Relaxed structures from a DFT study of amorphous W45N30O25; melt-quenched

They can include metastable forms, forms that only their symmetry keeps from distorting, and reference structures, such as a clean host or a free molecule. Many lattices were held, and may come from another functional. Learned potentials proposed many of the starting structures, and made any amorphous part.

A cell of the glass (42 N, 35 O and 63 W atoms), relaxed in PBEsol with its volume free:
140
Lattice="11.9742 0 0 0 11.9742 0 0 0 11.9742" pbc="T T T"
O 3.615 5.376 0.087
N 7.381 6.765 0.084
O 0.298 9.22 0.139
N 8.805 1.314 0.232
O 10.243 11.054 0.429
W 6.998 0.601 0.471
W 11.493 4.879 0.458
O 3.7 10.865 0.485
W 10.682 1.167 0.739
N 11.779 2.888 0.731
W 8.568 3.182 0.762
N 0.719 6.469 0.865
O 8.566 9.213 0.851
N 0.532 0.045 0.986
N 5.8 4.428 0.994
W 6.729 8.391 1.019
W 1.426 1.816 1.098
W 9.09 6.347 1.188
N 6.182 10.969 1.502
O 2.446 3.606 1.633
W 4.49 0.198 1.652
N 9.732 4.501 1.711
O 4.862 8.697 1.735
W 4.06 4.698 1.876
W 6.576 6.006 1.982
O 2.434 7.811 2.235
W 6.278 2.899 2.398
O 0.18 4.727 2.388
N 9.927 7.632 2.461
O 8.675 11.406 2.531
W 11.076 3.011 2.715
W 1.294 6.273 2.923
W 4.237 7.138 2.868
W 9.235 9.469 2.858
W 0.265 0.119 2.972
W 6.911 0.246 3.015
O 10.923 10.539 2.952
N 1.528 10.571 2.993
O 7.221 8.842 3.059
W 2.809 2.324 3.207
W 5.396 9.934 3.225
N 0.749 2.154 3.348
N 4.523 3.463 3.508
W 8.535 4.594 3.456
N 5.046 11.919 3.645
W 1.886 8.894 3.771
N 7.34 6.067 3.901
W 11.343 7.655 3.87
W 3.04 11.563 3.865
N 9.821 1.863 3.99
O 10.346 4.284 4.155
W 9.863 11.764 4.254
W 7.771 2.409 4.545
W 5.78 4.803 4.467
N 1.845 5.12 4.492
W 4.949 1.757 4.606
W 6.162 7.578 4.612
N 9.296 9.614 4.748
N 7.93 0.276 4.755
W 3.182 6.53 5.121
N 0.356 8.913 5.076
N 5.794 9.603 5.105
N 11.744 11.871 5.055
O 10.626 6.72 5.233
W 1.372 1.239 5.281
W 3.773 9.41 5.416
W 10.215 2.969 5.71
W 2.66 3.879 5.784
N 4.265 4.95 5.86
W 1.042 10.638 6.129
O 5.595 0.446 6.203
O 7.774 8.083 6.196
N 3.963 2.313 6.331
W 7.6 4.347 6.509
O 11.223 4.465 6.533
W 1.347 7.845 6.537
W 3.564 0.223 6.593
N 11.821 2 6.597
N 7.333 2.264 6.575
W 9.223 9.667 6.57
W 7.77 0.204 6.702
O 8.941 5.7 6.717
W 10.581 0.329 6.884
W 6.048 8.943 6.972
N 10.989 10.31 7.104
W 10.952 6.341 7.18
O 1.763 4.073 7.319
O 4.302 10.188 7.254
N 7.421 10.343 7.267
W 5.174 5.928 7.368
W 5.59 2.071 7.49
N 5.806 4.046 7.64
W 7.549 6.763 7.719
O 9.92 8.026 7.705
N 1.582 9.341 7.743
N 0.84 6.407 7.783
W 1.091 1.133 8.039
W 8.832 2.517 8.048
N 8.953 0.473 8.235
W 11.412 3.342 8.2
O 3.496 5.61 8.461
N 5.748 7.754 8.509
N 2.957 0.776 8.589
W 0.217 10.744 8.64
W 2.863 10.659 8.623
N 10.738 5.227 8.913
O 5.569 1.198 9.116
O 1.113 2.876 9.222
W 1.533 4.973 9.154
W 6.834 4.404 9.307
W 10.488 0.862 9.444
O 3.517 8.977 9.482
N 8.079 6.074 9.558
W 10.019 6.96 9.561
N 10.204 2.804 9.693
N 10.584 10.792 9.994
O 11.715 7.698 10.139
O 4.233 11.18 10.053
N 4.175 3.259 10.242
O 2.185 6.496 10.245
W 6.337 6.902 10.182
O 8.973 8.591 10.205
O 1.604 10.697 10.248
W 3.97 1.343 10.307
W 9.323 4.42 10.346
W 4.102 5.181 10.291
O 0.515 4.769 10.79
O 11.722 0.961 10.979
N 7.644 3.535 10.989
O 7.61 11.219 11.03
W 9.056 10.147 11.146
W 4.066 9.533 11.16
N 5.664 8.564 11.276
N 10.114 5.997 11.436
W 1.12 7.591 11.435
W 0.061 10.919 11.412
O 2.543 1.454 11.626
W 5.852 3.045 11.564
N 5.24 1.068 11.744
O 2.756 8.382 11.852

A cell of the glass (42 N, 35 O and 63 W atoms), relaxed in PBEsol with its volume free:
140
Lattice="12.2749 0 0 0 12.2749 0 0 0 12.2749" pbc="T T T"
O 4.737 10.517 0.001
W 6.755 11.197 0
N 12.014 6.484 0.098
O 4.873 2.883 0.187
O 7.342 9.112 0.393
W 9.224 3.157 0.455
W 3.676 8.801 0.587
N 11.655 11.574 0.903
N 4.337 5.492 1.315
O 11.936 9.121 1.427
W 11.472 5.081 1.531
N 2.261 7.809 1.5
O 2.889 10.603 1.457
O 1.218 1.12 1.737
O 8.643 2.061 1.66
N 9.492 4.767 1.712
O 5.142 8.189 1.775
W 4.622 11.533 1.786
N 6.537 10.974 1.993
O 4.103 0.896 2.349
O 0.054 3.713 2.295
O 8.049 7.237 2.253
W 7.421 9.096 2.416
N 9.238 9.733 2.532
W 10.959 10.596 2.587
W 0.767 8.011 2.702
O 12.074 6.443 2.818
W 4.624 6.634 2.774
O 2.76 3.222 2.974
W 8.261 5.537 2.97
W 1.308 2.158 3.221
N 6.239 5.905 3.27
O 9.794 12.143 3.337
O 2.983 5.615 3.463
N 12.104 9.516 3.682
N 6.144 8.734 3.958
W 5.97 10.739 3.979
O 11.793 1.667 4.06
O 9.599 5.957 4.088
W 4.322 0.692 4.342
N 1.827 8.136 4.264
W 8.843 10.624 4.334
N 2.314 1.018 4.415
O 5.529 2.046 4.405
N 7.584 4.227 4.427
O 0.976 3.509 4.683
W 2.868 4.158 4.891
W 10.916 0.136 5.042
O 4.79 4.259 5.152
W 2.825 6.644 5.163
O 10.253 3.602 5.293
W 6.017 6.087 5.306
W 4.708 8.528 5.305
W 11.257 9.736 5.435
W 7.41 8.567 5.608
W 6.563 3.194 5.803
W 8.929 4.963 5.811
N 7.928 6.68 5.772
N 9.335 9.286 5.781
N 9.084 12.124 5.75
W 11.757 2.723 5.909
N 12.237 8.121 5.909
W 1.833 9.078 6.102
W 4.153 10.927 6.09
W 7.088 11.676 6.187
N 0.244 0.939 6.336
N 6.915 1.318 6.336
W 2.433 0.777 6.367
O 10.603 5.975 6.362
N 4.433 6.801 6.434
N 2.178 11.019 6.42
O 2.613 2.862 6.494
W 0.327 6.293 6.522
N 0.343 4.216 6.837
W 0.235 11.351 7.045
N 7.976 3.559 7.077
W 5.223 0.89 7.224
N 5.189 3.004 7.405
W 4.934 4.994 7.367
W 2.181 4.798 7.488
N 5.451 11.16 7.532
N 10.647 2.55 7.676
W 9.669 11.963 7.659
W 7.568 6.629 7.752
W 3.03 7.485 7.822
W 6.346 9.366 7.763
W 9.135 9.129 7.913
W 12.073 8.438 7.954
N 7.934 10.781 7.954
W 3.515 2.595 8.313
W 10.3 6.329 8.268
O 1.956 1.234 8.453
W 9.183 3.776 8.506
O 4.811 8.299 8.644
N 11.467 12.137 8.598
W 11.932 3.953 8.67
N 5.96 5.848 8.781
N 7.539 8.25 9.016
N 8.699 0.747 9.077
O 4.706 1.015 9.114
W 0.885 6.331 9.227
N 10.436 8.336 9.183
N 8.721 5.595 9.335
W 10.737 1.625 9.553
W 1.573 9.212 9.616
W 10.996 10.391 9.645
O 2.554 11.037 9.79
W 1.282 2.486 9.935
O 6.245 2.998 9.931
N 2.615 7.352 9.873
W 0.803 12.092 9.859
W 4.577 6.802 10.031
W 8.479 11.245 9.984
W 7.123 4.849 10.248
W 8.173 2.341 10.326
N 3.241 2.927 10.291
O 6.912 10.116 10.553
W 11.489 7.721 10.806
W 4.99 1.804 10.889
N 5.156 5.225 10.943
W 7.868 8.313 11.012
O 7.173 6.657 11.177
N 9.825 1.724 11.358
W 0.378 4.76 11.439
O 4.702 8.077 11.418
N 6.249 0.571 11.503
O 9.563 7.869 11.459
O 3.646 0.618 11.68
W 1.63 7.355 11.728
N 2.026 9.364 11.666
W 10.418 12.055 11.663
N 7.796 3.894 11.773
N 2.169 5.224 11.816
W 2.612 11.363 11.786
O 0.988 2.775 11.882
W 0.16 10.012 11.986
O 10.907 4.027 12.135
W 3.931 4.507 12.144
N 8.602 11.635 12.094
W 0.584 0.804 12.188
